Relaxed crystal structures

VP (P-6m2), relaxed in r2SCAN:
{"group": "P-6m2", "cell": {"a": 3.121, "c": 3.141}, "sites": [["V", "1a", 0, 0, 0], ["P", "1d", "1/3", "2/3", 0.5]]}

BeP (I4/mmm), relaxed in r2SCAN:
{"group": "I4/mmm", "cell": {"a": 3.718, "c": 8.889}, "sites": [["Be", "4d", 0, 0.5, 0.25], ["P", "4e", 0, 0, 0.3786]]}

BeP (C2/m), relaxed in r2SCAN:
{"group": "C2/m", "cell": {"a": 4.984, "b": 5.499, "c": 4.995, "beta": 119.48}, "sites": [["Be", "4g", 0, 0.2133, 0], ["P", "4i", 0.173, 0, 0.7435]]}

BeBP2 (P-4m2), relaxed in r2SCAN:
{"group": "P-4m2", "cell": {"a": 3.17, "c": 5.226}, "sites": [["B", "1a", 0, 0, 0], ["Be", "1c", 0.5, 0.5, 0.5], ["P", "2g", 0, 0.5, 0.2193]]}

CrP (P-6m2), relaxed in r2SCAN:
{"group": "P-6m2", "cell": {"a": 3.063, "c": 2.976}, "sites": [["Cr", "1a", 0, 0, 0], ["P", "1d", "1/3", "2/3", 0.5]]}
